Relaxed structures from a DFT study of these cases:
- a 2-atom W cluster on bare CoSi2(111), ending in a Si-Co-Si trilayer
- a single W adatom on bare CoSi2(111), ending in a Si-Co-Si trilayer
- a 3-atom W cluster on bare CoSi2(111), ending in a Si-Co-Si trilayer
- a 4-atom W cluster on bare CoSi2(111), ending in a Si-Co-Si trilayer
- a 5-atom W cluster on bare CoSi2(111), ending in a Si-Co-Si trilayer
- a 6-atom W cluster on bare CoSi2(111), ending in a Si-Co-Si trilayer

They can include metastable forms and reference structures, such as a clean host or a free molecule. Learned potentials proposed many of the starting structures, and made any amorphous part.

A slab (Co27Si54W), relaxed in r2SCAN+rVV10 with the first 27 atoms held:
82
Lattice="11.2586 0 0 -5.6293 9.7502 0 0 0 26.1" pbc="T T F"
Si 0 0 2
Si 3.753 0 2
Si 7.506 0 2
Si -1.876 3.25 2
Si 1.876 3.25 2
Si 5.629 3.25 2
Si -3.753 6.5 2
Si 0 6.5 2
Si 3.753 6.5 2
Co 0 2.167 2.766
Co 3.753 2.167 2.766
Co 7.506 2.167 2.766
Co -1.876 5.417 2.766
Co 1.876 5.417 2.766
Co 5.629 5.417 2.766
Co -3.753 8.667 2.766
Co 0 8.667 2.766
Co 3.753 8.667 2.766
Si 1.876 1.083 3.532
Si 5.629 1.083 3.532
Si 9.382 1.083 3.532
Si 0 4.333 3.532
Si 3.753 4.333 3.532
Si 7.506 4.333 3.532
Si -1.876 7.584 3.532
Si 1.876 7.584 3.532
Si 5.629 7.584 3.532
Si -0.005 2.169 5.032
Si 3.758 2.169 5.032
Si 7.506 2.169 5.036
Si -1.878 5.415 5.036
Si 1.877 5.405 5.021
Si 5.631 5.415 5.036
Si -3.753 8.661 5.032
Si -0.01 8.673 5.022
Si 3.763 8.673 5.022
Co 1.877 1.083 5.828
Co 7.506 4.333 5.84
Co 1.876 7.583 5.849
Co 5.628 1.077 5.859
Co 9.383 1.077 5.859
Co 0.006 4.335 5.859
Co 3.747 4.336 5.859
Co -1.871 7.587 5.859
Co 5.624 7.588 5.859
Si 0.009 0.005 6.653
Si 3.744 0.005 6.653
Si 7.506 0.032 6.669
Si -1.874 3.248 6.659
Si 1.877 3.24 6.653
Si 5.627 3.248 6.659
Si -3.753 6.503 6.659
Si -0.028 6.484 6.669
Si 3.781 6.484 6.669
Si 1.877 7.583 7.997
Si 1.877 1.083 8.118
Si 7.506 4.333 8.129
Si 5.661 1.071 8.153
Si 9.351 1.071 8.153
Si -0.005 4.366 8.153
Si 3.758 4.366 8.153
Si -1.85 7.562 8.153
Si 5.603 7.562 8.153
Co 0.011 0.005 8.945
Co 3.743 0.006 8.944
Co -1.863 3.242 8.948
Co 1.877 3.238 8.945
Co 5.616 3.242 8.948
Co -3.753 6.516 8.948
Co 0.033 6.519 9.044
Co 3.72 6.519 9.044
Co 1.877 9.712 9.044
Si 0.008 2.162 9.565
Si 3.745 2.161 9.566
Si 7.506 2.186 9.584
Si -1.893 5.407 9.584
Si 5.646 5.407 9.585
Si -3.752 8.676 9.566
Si 1.876 5.19 9.862
Si -0.195 8.779 9.861
Si 3.949 8.78 9.862
W 1.877 7.583 10.368

A slab (Co27Si54W), relaxed in RPBE with the first 27 atoms held:
82
Lattice="11.2586 0 0 -5.6293 9.7502 0 0 0 26.1" pbc="T T F"
Si 0 0 2
Si 3.753 0 2
Si 7.506 0 2
Si -1.876 3.25 2
Si 1.876 3.25 2
Si 5.629 3.25 2
Si -3.753 6.5 2
Si 0 6.5 2
Si 3.753 6.5 2
Co 0 2.167 2.766
Co 3.753 2.167 2.766
Co 7.506 2.167 2.766
Co -1.876 5.417 2.766
Co 1.876 5.417 2.766
Co 5.629 5.417 2.766
Co -3.753 8.667 2.766
Co 0 8.667 2.766
Co 3.753 8.667 2.766
Si 1.876 1.083 3.532
Si 5.629 1.083 3.532
Si 9.382 1.083 3.532
Si 0 4.333 3.532
Si 3.753 4.333 3.532
Si 7.506 4.333 3.532
Si -1.876 7.584 3.532
Si 1.876 7.584 3.532
Si 5.629 7.584 3.532
Si -0.005 2.169 5.061
Si 3.757 2.169 5.061
Si 7.506 2.168 5.063
Si -1.878 5.416 5.062
Si 1.876 5.405 5.057
Si 5.631 5.416 5.062
Si -3.753 8.662 5.061
Si -0.01 8.673 5.057
Si 3.763 8.672 5.057
Co 1.876 1.083 5.896
Co 5.628 1.079 5.931
Co 9.383 1.079 5.931
Co 0.004 4.335 5.931
Co 3.749 4.335 5.931
Co 7.506 4.333 5.913
Co -1.873 7.586 5.931
Co 1.876 7.583 5.939
Co 5.626 7.586 5.931
Si 0.009 0.005 6.767
Si 3.744 0.005 6.767
Si 7.506 0.031 6.781
Si -1.873 3.248 6.779
Si 1.876 3.24 6.767
Si 5.626 3.248 6.779
Si -3.753 6.504 6.779
Si -0.027 6.484 6.781
Si 3.78 6.484 6.781
Si 1.876 7.583 8.147
Si 1.877 1.083 8.231
Si 7.506 4.333 8.244
Si 5.661 1.068 8.269
Si 9.351 1.068 8.269
Si -0.003 4.368 8.269
Si 3.756 4.368 8.269
Si -1.847 7.564 8.269
Si 5.6 7.564 8.269
Co 0.009 0.005 9.105
Co 3.744 0.005 9.105
Co -1.86 3.24 9.118
Co 1.876 3.24 9.105
Co 5.612 3.24 9.118
Co -3.753 6.519 9.117
Co 0.028 6.516 9.213
Co 3.725 6.516 9.213
Co 1.876 9.718 9.213
Si 0.011 2.16 9.772
Si 3.742 2.16 9.773
Si 7.506 2.194 9.788
Si -1.9 5.403 9.788
Si 5.653 5.403 9.788
Si -3.753 8.679 9.773
Si 1.876 5.187 10.069
Si -0.199 8.781 10.069
Si 3.952 8.782 10.069
W 1.877 7.583 10.582

A slab (Co27Si54W2), relaxed in r2SCAN+rVV10 with the first 27 atoms held:
83
Lattice="11.2586 0 0 -5.6293 9.7502 0 0 0 26.1" pbc="T T F"
Si 0 0 2
Si 3.753 0 2
Si 7.506 0 2
Si -1.876 3.25 2
Si 1.876 3.25 2
Si 5.629 3.25 2
Si -3.753 6.5 2
Si 0 6.5 2
Si 3.753 6.5 2
Co 0 2.167 2.766
Co 3.753 2.167 2.766
Co 7.506 2.167 2.766
Co -1.876 5.417 2.766
Co 1.876 5.417 2.766
Co 5.629 5.417 2.766
Co -3.753 8.667 2.766
Co 0 8.667 2.766
Co 3.753 8.667 2.766
Si 1.876 1.083 3.532
Si 5.629 1.083 3.532
Si 9.382 1.083 3.532
Si 0 4.333 3.532
Si 3.753 4.333 3.532
Si 7.506 4.333 3.532
Si -1.876 7.584 3.532
Si 1.876 7.584 3.532
Si 5.629 7.584 3.532
Si 0 2.162 5.039
Si 3.748 2.163 5.033
Si 7.517 2.16 5.03
Si -1.861 5.411 5.036
Si 1.861 5.426 5.012
Si 5.63 5.422 5.033
Si -3.767 8.675 5.033
Si 0.013 8.657 5.037
Si 3.757 8.669 5.039
Co 5.637 1.074 5.838
Co 9.376 1.087 5.846
Co 3.727 4.348 5.83
Co 7.518 4.331 5.838
Co -1.883 7.587 5.827
Co 1.879 1.088 5.864
Co 0.021 4.331 5.872
Co 1.889 7.567 5.872
Co 5.626 7.579 5.864
Si 5.636 3.246 6.589
Si -3.749 6.498 6.64
Si -0.012 6.507 6.634
Si -1.872 9.748 6.64
Si 11.253 0.003 6.668
Si 1.868 3.231 6.691
Si -1.864 3.25 6.657
Si 3.765 6.517 6.691
Si 1.882 9.739 6.657
Si 3.769 4.324 8.002
Si 5.639 1.096 8.122
Si 9.393 1.077 8.135
Si 7.5 4.319 8.121
Si -1.9 7.597 8.116
Si 1.874 1.095 8.159
Si 0.046 4.299 8.17
Si 1.929 7.56 8.17
Si 5.618 7.579 8.159
Co 5.625 3.253 8.942
Co -3.748 6.496 8.944
Co -0.034 6.52 8.913
Co -1.87 9.748 8.943
Co -1.874 3.255 8.952
Co -5.624 9.747 8.968
Co 1.873 9.745 8.952
Co 1.934 3.229 9.077
Co 3.8 6.461 9.077
Si -1.874 5.413 9.542
Si 0.005 8.666 9.542
Si -0.011 2.163 9.603
Si -3.749 8.664 9.578
Si 3.751 8.678 9.603
Si 7.54 2.147 9.653
Si 1.645 5.55 9.844
Si 3.796 1.918 9.973
Si 5.866 5.503 9.973
W 3.701 4.363 10.41
W 5.668 3.227 11.221

A slab (Co27Si54W2), relaxed in r2SCAN+rVV10 with the first 27 atoms held:
83
Lattice="11.2586 0 0 -5.6293 9.7502 0 0 0 26.1" pbc="T T F"
Si 0 0 2
Si 3.753 0 2
Si 7.506 0 2
Si -1.876 3.25 2
Si 1.876 3.25 2
Si 5.629 3.25 2
Si -3.753 6.5 2
Si 0 6.5 2
Si 3.753 6.5 2
Co 0 2.167 2.766
Co 3.753 2.167 2.766
Co 7.506 2.167 2.766
Co -1.876 5.417 2.766
Co 1.876 5.417 2.766
Co 5.629 5.417 2.766
Co -3.753 8.667 2.766
Co 0 8.667 2.766
Co 3.753 8.667 2.766
Si 1.876 1.083 3.532
Si 5.629 1.083 3.532
Si 9.382 1.083 3.532
Si 0 4.333 3.532
Si 3.753 4.333 3.532
Si 7.506 4.333 3.532
Si -1.876 7.584 3.532
Si 1.876 7.584 3.532
Si 5.629 7.584 3.532
Si -0.002 2.168 5.027
Si 3.735 2.154 5.022
Si 7.502 2.157 5.032
Si -1.87 5.424 5.032
Si 1.876 5.419 5.028
Si 5.644 5.408 5.012
Si -3.751 8.689 5.022
Si -0.042 8.691 5.04
Si 3.751 8.666 5.028
Co 9.382 1.066 5.848
Co 0.015 4.342 5.848
Co 1.841 7.604 5.826
Co 1.865 1.09 5.872
Co 5.606 1.097 5.868
Co 3.775 4.323 5.85
Co 7.509 4.331 5.851
Co -1.901 7.597 5.868
Co 5.649 7.569 5.85
Si -1.857 3.239 6.626
Si 3.726 6.515 6.578
Si 0.003 0.01 6.68
Si 3.732 0.012 6.704
Si 7.485 0.018 6.656
Si 1.869 3.242 6.68
Si 5.656 3.248 6.682
Si -3.738 6.478 6.682
Si -0.026 6.509 6.656
Si 3.729 4.33 8.045
Si 5.62 7.606 8.045
Si 9.408 1.051 8.131
Si 0.041 4.327 8.131
Si 7.55 4.308 8.101
Si 1.809 7.622 8.11
Si 1.837 1.106 8.17
Si 5.588 1.117 8.168
Si -1.927 7.603 8.168
Co -1.835 3.226 8.912
Co 3.641 6.565 8.852
Co 3.694 0.034 9.024
Co 7.457 0.013 8.957
Co 1.907 3.272 9.027
Co 5.66 3.259 9.048
Co -0.036 6.536 8.957
Co 7.513 6.469 9.048
Co 5.626 9.712 9.026
Si 7.561 2.155 9.545
Si -1.839 5.375 9.545
Si 0.012 2.16 9.589
Si -0.055 8.698 9.599
Si 1.743 5.466 9.699
Si 3.643 8.758 9.699
Si 3.751 2.167 9.776
Si -3.755 8.668 9.776
Si 6.454 4.941 10.257
W 4.047 4.736 10.412
W 5.428 7.128 10.412

A slab (Co27Si54W2), relaxed in RPBE with the first 27 atoms held:
83
Lattice="11.2586 0 0 -5.6293 9.7502 0 0 0 26.1" pbc="T T F"
Si 0 0 2
Si 3.753 0 2
Si 7.506 0 2
Si -1.876 3.25 2
Si 1.876 3.25 2
Si 5.629 3.25 2
Si -3.753 6.5 2
Si 0 6.5 2
Si 3.753 6.5 2
Co 0 2.167 2.766
Co 3.753 2.167 2.766
Co 7.506 2.167 2.766
Co -1.876 5.417 2.766
Co 1.876 5.417 2.766
Co 5.629 5.417 2.766
Co -3.753 8.667 2.766
Co 0 8.667 2.766
Co 3.753 8.667 2.766
Si 1.876 1.083 3.532
Si 5.629 1.083 3.532
Si 9.382 1.083 3.532
Si 0 4.333 3.532
Si 3.753 4.333 3.532
Si 7.506 4.333 3.532
Si -1.876 7.584 3.532
Si 1.876 7.584 3.532
Si 5.629 7.584 3.532
Si 1.856 5.429 5.045
Si -0.006 2.166 5.064
Si 3.748 2.163 5.066
Si 7.51 2.164 5.053
Si -1.864 5.415 5.064
Si 5.63 5.422 5.066
Si -3.767 8.675 5.058
Si 0.007 8.657 5.064
Si 3.751 8.672 5.064
Co 1.87 1.089 5.936
Co 5.636 1.075 5.911
Co 9.37 1.09 5.921
Co 7.517 4.332 5.911
Co 3.724 4.35 5.912
Co -1.891 7.592 5.901
Co 5.621 7.586 5.936
Co 0.018 4.332 5.951
Co 1.886 7.569 5.951
Si 5.631 3.249 6.721
Si 3.753 0.005 6.765
Si 11.248 0.006 6.789
Si 1.867 3.233 6.808
Si -1.869 3.255 6.781
Si -0.019 6.511 6.762
Si 3.763 6.517 6.808
Si 7.502 6.498 6.765
Si 1.875 9.741 6.781
Si 3.762 4.328 8.147
Si 5.631 1.104 8.237
Si 9.383 1.083 8.25
Si 7.489 4.321 8.237
Si -1.909 7.603 8.232
Si 1.871 1.096 8.272
Si 0.044 4.304 8.295
Si 1.924 7.56 8.295
Si 5.616 7.582 8.272
Co -0.002 0.001 9.145
Co 3.751 0.008 9.115
Co 7.498 0.002 9.124
Co 5.608 3.262 9.114
Co 9.377 3.256 9.124
Co -0.045 6.526 9.088
Co 7.498 6.498 9.115
Co 1.935 3.224 9.252
Co 3.804 6.463 9.252
Si -0.019 2.168 9.807
Si -1.884 5.416 9.762
Si -3.751 8.666 9.794
Si -0.003 8.673 9.762
Si 3.742 8.683 9.807
Si 7.519 2.159 9.863
Si 1.636 5.556 10.045
Si 3.808 1.904 10.222
Si 5.885 5.501 10.221
W 3.703 4.362 10.626
W 5.673 3.225 11.477

A slab (Co27Si54W3, net moment 1.1 μB), relaxed in r2SCAN+rVV10 with the first 27 atoms held:
84
Lattice="11.2586 0 0 -5.6293 9.7502 0 0 0 26.1" pbc="T T F"
Si 0 0 2
Si 3.753 0 2
Si 7.506 0 2
Si -1.876 3.25 2
Si 1.876 3.25 2
Si 5.629 3.25 2
Si -3.753 6.5 2
Si 0 6.5 2
Si 3.753 6.5 2
Co 0 2.167 2.766
Co 3.753 2.167 2.766
Co 7.506 2.167 2.766
Co -1.876 5.417 2.766
Co 1.876 5.417 2.766
Co 5.629 5.417 2.766
Co -3.753 8.667 2.766
Co 0 8.667 2.766
Co 3.753 8.667 2.766
Si 1.876 1.083 3.532
Si 5.629 1.083 3.532
Si 9.382 1.083 3.532
Si 0 4.333 3.532
Si 3.753 4.333 3.532
Si 7.506 4.333 3.532
Si -1.876 7.584 3.532
Si 1.876 7.584 3.532
Si 5.629 7.584 3.532
Si -0.004 2.167 5.043
Si 3.766 2.176 5.045
Si 7.522 2.156 5.044
Si -1.875 5.417 5.042
Si 1.875 5.424 5.039
Si 5.629 5.436 5.043
Si -3.754 8.662 5.042
Si 0.005 8.663 5.038
Si 3.75 8.665 5.043
Co 1.876 1.086 5.83
Co 5.639 1.084 5.843
Co -0.006 4.34 5.844
Co 3.757 4.349 5.842
Co 7.501 4.334 5.815
Co -1.876 7.58 5.844
Co 9.394 1.073 5.866
Co 1.866 7.581 5.86
Co 5.625 7.602 5.866
Si 3.748 0.004 6.558
Si 1.873 3.257 6.559
Si 5.625 3.255 6.6
Si 9.372 3.256 6.602
Si -0.005 6.504 6.648
Si 3.743 6.516 6.634
Si 7.501 6.5 6.604
Si 1.878 9.745 6.633
Si 0.009 0.012 6.655
Si 1.918 1.11 8.109
Si 5.666 1.078 8.126
Si 7.487 4.325 8.093
Si -0.007 4.352 8.138
Si 3.761 4.372 8.126
Si -1.868 7.571 8.137
Si 9.395 1.075 8.156
Si 1.878 7.587 8.156
Si 5.625 7.601 8.156
Co 7.522 0.003 8.944
Co 1.881 3.284 8.874
Co 5.626 3.255 8.899
Co 9.342 3.277 8.892
Co 3.758 6.52 8.946
Co 7.503 6.459 8.894
Co -1.848 9.745 8.872
Co 0.074 0.048 8.981
Co 0.002 6.507 8.97
Si -1.881 5.425 9.545
Si -0.15 2.212 9.602
Si 3.821 2.214 9.594
Si 7.492 2.176 9.553
Si 1.882 5.437 9.621
Si 5.621 5.416 9.557
Si -3.796 8.524 9.598
Si 0.012 8.676 9.626
Si 3.769 8.685 9.58
W 3.017 0.329 11.162
W 1.791 2.451 11.164
W 2.234 1.289 13.155

A slab (Co27Si54W3), relaxed in r2SCAN+rVV10 with the first 27 atoms held:
84
Lattice="11.2586 0 0 -5.6293 9.7502 0 0 0 26.1" pbc="T T F"
Si 0 0 2
Si 3.753 0 2
Si 7.506 0 2
Si -1.876 3.25 2
Si 1.876 3.25 2
Si 5.629 3.25 2
Si -3.753 6.5 2
Si 0 6.5 2
Si 3.753 6.5 2
Co 0 2.167 2.766
Co 3.753 2.167 2.766
Co 7.506 2.167 2.766
Co -1.876 5.417 2.766
Co 1.876 5.417 2.766
Co 5.629 5.417 2.766
Co -3.753 8.667 2.766
Co 0 8.667 2.766
Co 3.753 8.667 2.766
Si 1.876 1.083 3.532
Si 5.629 1.083 3.532
Si 9.382 1.083 3.532
Si 0 4.333 3.532
Si 3.753 4.333 3.532
Si 7.506 4.333 3.532
Si -1.876 7.584 3.532
Si 1.876 7.584 3.532
Si 5.629 7.584 3.532
Si 3.748 2.142 5.026
Si 7.511 2.143 5.026
Si 0 2.167 5.026
Si -1.853 5.425 5.026
Si 1.853 5.425 5.026
Si 5.629 5.417 5.024
Si -3.734 8.683 5.026
Si 0 8.667 5.005
Si 3.735 8.683 5.026
Co 3.732 4.321 5.83
Co 7.526 4.322 5.83
Co 5.629 7.606 5.831
Co 5.63 1.044 5.854
Co 1.88 1.081 5.885
Co 9.379 1.081 5.885
Co 0 4.338 5.885
Co -1.842 7.603 5.854
Co 1.843 7.603 5.854
Si 5.629 3.21 6.581
Si -3.717 6.52 6.581
Si 3.718 6.52 6.581
Si 3.746 0.004 6.707
Si 7.513 0.004 6.708
Si 0 0.055 6.665
Si -1.828 3.223 6.665
Si 1.829 3.223 6.665
Si 0 6.492 6.707
Si 3.604 4.247 8.033
Si 7.656 4.246 8.034
Si 5.629 7.757 8.035
Si 5.63 1.079 8.147
Si -1.872 7.586 8.147
Si 1.873 7.586 8.147
Si 1.863 1.092 8.19
Si 9.397 1.092 8.19
Si 0 4.317 8.19
Si 5.629 5.416 8.555
Co 5.63 3.22 8.914
Co -3.728 6.515 8.912
Co 3.728 6.515 8.914
Co 3.755 -0.001 9.026
Co 7.505 -0.001 9.026
Co 0 6.503 9.025
Co 1.893 3.259 9.052
Co 9.367 3.259 9.052
Co 5.63 9.733 9.053
Si 0.001 2.167 9.625
Si 0 8.667 9.606
Si 3.754 2.137 9.725
Si 7.505 2.138 9.725
Si -1.85 5.433 9.725
Si 1.851 5.433 9.725
Si -3.726 8.681 9.725
Si 3.727 8.681 9.725
W 4.304 4.654 10.533
W 6.957 4.656 10.533
W 5.632 6.943 10.534

A slab (Co27Si54W3, net moment 1 μB), relaxed in r2SCAN+rVV10 with the first 27 atoms held:
84
Lattice="11.2586 0 0 -5.6293 9.7502 0 0 0 26.1" pbc="T T F"
Si 0 0 2
Si 3.753 0 2
Si 7.506 0 2
Si -1.876 3.25 2
Si 1.876 3.25 2
Si 5.629 3.25 2
Si -3.753 6.5 2
Si 0 6.5 2
Si 3.753 6.5 2
Co 0 2.167 2.766
Co 3.753 2.167 2.766
Co 7.506 2.167 2.766
Co -1.876 5.417 2.766
Co 1.876 5.417 2.766
Co 5.629 5.417 2.766
Co -3.753 8.667 2.766
Co 0 8.667 2.766
Co 3.753 8.667 2.766
Si 1.876 1.083 3.532
Si 5.629 1.083 3.532
Si 9.382 1.083 3.532
Si 0 4.333 3.532
Si 3.753 4.333 3.532
Si 7.506 4.333 3.532
Si -1.876 7.584 3.532
Si 1.876 7.584 3.532
Si 5.629 7.584 3.532
Si -0.004 2.171 5.033
Si 3.772 2.176 5.039
Si 7.528 2.16 5.031
Si -1.874 5.416 5.028
Si 1.877 5.425 5.026
Si 5.635 5.437 5.031
Si -3.75 8.659 5.033
Si 0.009 8.661 5.026
Si 3.751 8.665 5.031
Co 1.881 1.085 5.836
Co 5.652 1.081 5.847
Co 7.508 4.334 5.821
Co 3.763 4.352 5.848
Co 9.399 1.073 5.874
Co -0.003 4.342 5.851
Co -1.869 7.575 5.851
Co 1.87 7.579 5.87
Co 5.629 7.602 5.874
Si 3.762 0 6.578
Si -1.877 3.252 6.635
Si 1.881 3.256 6.578
Si 5.634 3.252 6.628
Si -3.75 6.497 6.635
Si 0.018 0.009 6.68
Si 0.006 6.502 6.684
Si 3.752 6.515 6.668
Si 1.891 9.74 6.668
Si 1.927 1.111 8.115
Si 5.676 1.078 8.134
Si 7.494 4.324 8.097
Si -0.003 4.353 8.146
Si 3.774 4.373 8.134
Si -1.859 7.567 8.146
Si 9.398 1.074 8.165
Si 1.884 7.586 8.164
Si 5.631 7.599 8.165
Co 1.892 3.285 8.885
Co 5.639 3.253 8.921
Co 9.348 3.276 8.919
Co 7.513 6.454 8.919
Co -1.837 9.742 8.884
Co 0.086 0.047 8.997
Co 7.532 0 8.973
Co 0.012 6.505 9.002
Co 3.768 6.519 8.973
Si -0.141 2.211 9.615
Si 3.835 2.212 9.609
Si 7.504 2.169 9.594
Si -1.869 5.419 9.584
Si 5.632 5.41 9.594
Si -3.783 8.52 9.615
Si 3.783 8.682 9.619
Si 1.896 5.432 9.658
Si 0.025 8.672 9.658
W 3.028 0.33 11.174
W 1.802 2.45 11.175
W 2.287 1.315 13.172

A slab (Co27Si54W3, net moment 0.9 μB), relaxed in r2SCAN+rVV10 with the first 27 atoms held:
84
Lattice="11.2586 0 0 -5.6293 9.7502 0 0 0 26.1" pbc="T T F"
Si 0 0 2
Si 3.753 0 2
Si 7.506 0 2
Si -1.876 3.25 2
Si 1.876 3.25 2
Si 5.629 3.25 2
Si -3.753 6.5 2
Si 0 6.5 2
Si 3.753 6.5 2
Co 0 2.167 2.766
Co 3.753 2.167 2.766
Co 7.506 2.167 2.766
Co -1.876 5.417 2.766
Co 1.876 5.417 2.766
Co 5.629 5.417 2.766
Co -3.753 8.667 2.766
Co 0 8.667 2.766
Co 3.753 8.667 2.766
Si 1.876 1.083 3.532
Si 5.629 1.083 3.532
Si 9.382 1.083 3.532
Si 0 4.333 3.532
Si 3.753 4.333 3.532
Si 7.506 4.333 3.532
Si -1.876 7.584 3.532
Si 1.876 7.584 3.532
Si 5.629 7.584 3.532
Si -0.024 2.169 5.035
Si 3.756 2.21 5.004
Si 7.556 2.195 5.01
Si -1.886 5.394 5.035
Si 1.871 5.413 5.027
Si 5.622 5.408 5.03
Si -3.791 8.644 5.006
Si 0.04 8.647 5.004
Si 3.742 8.664 5.03
Co 5.695 1.121 5.793
Co 1.876 1.063 5.901
Co 9.374 1.077 5.882
Co -0.011 4.326 5.888
Co 3.745 4.319 5.864
Co 7.497 4.328 5.882
Co -1.894 7.594 5.903
Co 1.86 7.583 5.864
Co 5.635 7.586 5.859
Si 3.849 0.056 6.266
Si 3.751 6.498 6.622
Si 9.364 3.239 6.72
Si 1.861 3.301 6.696
Si 5.623 3.256 6.688
Si 0.037 6.46 6.695
Si 7.455 6.459 6.676
Si 1.879 9.74 6.689
Si 5.569 9.726 6.676
Si 5.555 1.038 7.99
Si 1.647 1.231 8.074
Si 3.728 4.32 8.126
Si -1.862 7.306 8.076
Si 1.853 7.566 8.126
Si 5.613 7.572 8.127
Si 9.329 1.067 8.193
Si -0.018 4.322 8.21
Si 7.467 4.293 8.193
Co -2.212 9.553 8.375
Co 3.756 6.501 8.899
Co 11.206 0.003 9.047
Co 9.355 3.233 9.04
Co 7.483 6.45 9.047
Co 5.582 3.17 9.051
Co 1.84 3.273 9.129
Co 0.003 6.454 9.13
Co 1.785 9.746 9.051
Si 1.935 5.449 9.561
Si 5.571 5.376 9.552
Si 3.69 8.635 9.552
Si 7.495 2.159 9.661
Si -0.074 2.171 9.79
Si -1.909 5.348 9.791
Si -4.191 8.412 9.98
Si 3.742 2.865 10.182
Si 0.601 8.305 10.183
W 4.875 0.646 10.27
W 2.256 0.945 10.377
W -1.804 7.978 10.379

A slab (Co27Si54W3), relaxed in RPBE with the first 27 atoms held:
84
Lattice="11.2586 0 0 -5.6293 9.7502 0 0 0 26.1" pbc="T T F"
Si 0 0 2
Si 3.753 0 2
Si 7.506 0 2
Si -1.876 3.25 2
Si 1.876 3.25 2
Si 5.629 3.25 2
Si -3.753 6.5 2
Si 0 6.5 2
Si 3.753 6.5 2
Co 0 2.167 2.766
Co 3.753 2.167 2.766
Co 7.506 2.167 2.766
Co -1.876 5.417 2.766
Co 1.876 5.417 2.766
Co 5.629 5.417 2.766
Co -3.753 8.667 2.766
Co 0 8.667 2.766
Co 3.753 8.667 2.766
Si 1.876 1.083 3.532
Si 5.629 1.083 3.532
Si 9.382 1.083 3.532
Si 0 4.333 3.532
Si 3.753 4.333 3.532
Si 7.506 4.333 3.532
Si -1.876 7.584 3.532
Si 1.876 7.584 3.532
Si 5.629 7.584 3.532
Si 0 8.667 5.022
Si 3.751 2.142 5.058
Si 7.507 2.142 5.058
Si 0 2.167 5.056
Si -1.854 5.428 5.058
Si 1.854 5.428 5.058
Si 5.629 5.417 5.068
Si -3.732 8.681 5.058
Si 3.732 8.681 5.058
Co 5.629 1.035 5.923
Co 3.728 4.319 5.906
Co 7.53 4.319 5.906
Co -1.834 7.608 5.923
Co 1.834 7.608 5.923
Co 5.629 7.612 5.906
Co 1.882 1.08 5.961
Co 9.376 1.08 5.961
Co 0 4.34 5.961
Si 5.629 3.207 6.688
Si -3.715 6.522 6.687
Si 3.715 6.522 6.687
Si 3.744 0.005 6.823
Si 7.514 0.005 6.823
Si 0 0.059 6.772
Si -1.825 3.22 6.772
Si 1.825 3.22 6.772
Si 0 6.49 6.823
Si 3.6 4.245 8.156
Si 7.658 4.245 8.156
Si 5.629 7.759 8.156
Si 1.86 1.093 8.31
Si 5.629 1.072 8.258
Si 9.399 1.093 8.31
Si 0 4.314 8.31
Si -1.867 7.589 8.258
Si 1.866 7.589 8.258
Si 5.629 5.417 8.713
Co 5.629 3.205 9.065
Co -3.714 6.523 9.065
Co 3.714 6.523 9.065
Co 3.752 0.001 9.192
Co 7.507 0.001 9.192
Co 1.891 3.258 9.229
Co 9.368 3.258 9.229
Co 0 6.499 9.192
Co 5.629 9.734 9.229
Si 0 2.167 9.826
Si 0 8.667 9.808
Si 3.754 2.131 9.936
Si 7.504 2.131 9.936
Si -1.846 5.436 9.937
Si 1.846 5.436 9.937
Si -3.722 8.683 9.936
Si 3.721 8.683 9.936
W 4.298 4.649 10.724
W 6.96 4.649 10.725
W 5.629 6.953 10.725

A slab (Co27Si54W3, net moment 0.2 μB), relaxed in RPBE with the first 27 atoms held:
84
Lattice="11.2586 0 0 -5.6293 9.7502 0 0 0 26.1" pbc="T T F"
Si 0 0 2
Si 3.753 0 2
Si 7.506 0 2
Si -1.876 3.25 2
Si 1.876 3.25 2
Si 5.629 3.25 2
Si -3.753 6.5 2
Si 0 6.5 2
Si 3.753 6.5 2
Co 0 2.167 2.766
Co 3.753 2.167 2.766
Co 7.506 2.167 2.766
Co -1.876 5.417 2.766
Co 1.876 5.417 2.766
Co 5.629 5.417 2.766
Co -3.753 8.667 2.766
Co 0 8.667 2.766
Co 3.753 8.667 2.766
Si 1.876 1.083 3.532
Si 5.629 1.083 3.532
Si 9.382 1.083 3.532
Si 0 4.333 3.532
Si 3.753 4.333 3.532
Si 7.506 4.333 3.532
Si -1.876 7.584 3.532
Si 1.876 7.584 3.532
Si 5.629 7.584 3.532
Si -0.001 2.172 5.064
Si 3.768 2.175 5.067
Si 7.522 2.154 5.061
Si -1.877 5.416 5.059
Si 1.871 5.419 5.056
Si 5.625 5.437 5.061
Si -3.749 8.663 5.064
Si 0 8.661 5.056
Si 3.75 8.665 5.061
Co 1.883 1.087 5.898
Co 5.643 1.075 5.924
Co -0.004 4.34 5.937
Co 3.752 4.349 5.925
Co 7.499 4.33 5.883
Co -1.873 7.576 5.936
Co 1.869 7.579 5.933
Co 9.401 1.072 5.955
Co 5.628 7.606 5.956
Si 1.877 3.253 6.738
Si -1.872 9.749 6.736
Si 0.026 0.015 6.804
Si 5.623 3.247 6.751
Si 9.373 3.253 6.758
Si 0.005 6.502 6.802
Si 3.751 6.512 6.786
Si 7.503 6.492 6.759
Si 1.886 9.742 6.786
Si 1.925 1.111 8.201
Si 7.474 4.316 8.19
Si 5.651 1.067 8.256
Si 9.397 1.075 8.294
Si -0.006 4.346 8.279
Si 3.748 4.359 8.258
Si -1.868 7.571 8.278
Si 1.88 7.586 8.26
Si 5.629 7.601 8.295
Co 1.875 3.248 9.117
Co 5.629 3.25 9.094
Co 9.321 3.283 9.094
Co 7.504 6.433 9.095
Co 3.746 6.523 9.139
Co -1.876 9.749 9.113
Co 1.894 9.733 9.138
Co 0.101 0.059 9.185
Co 0.026 6.515 9.173
Si 7.486 2.146 9.808
Si -0.162 2.227 9.85
Si -1.852 5.43 9.797
Si 5.602 5.41 9.809
Si -3.78 8.5 9.849
Si 3.801 8.694 9.833
Si 3.844 2.217 9.888
Si 1.892 5.41 9.883
Si 0.004 8.683 9.882
W 3.046 0.339 11.492
W 1.816 2.448 11.492
W 2.628 1.51 13.496
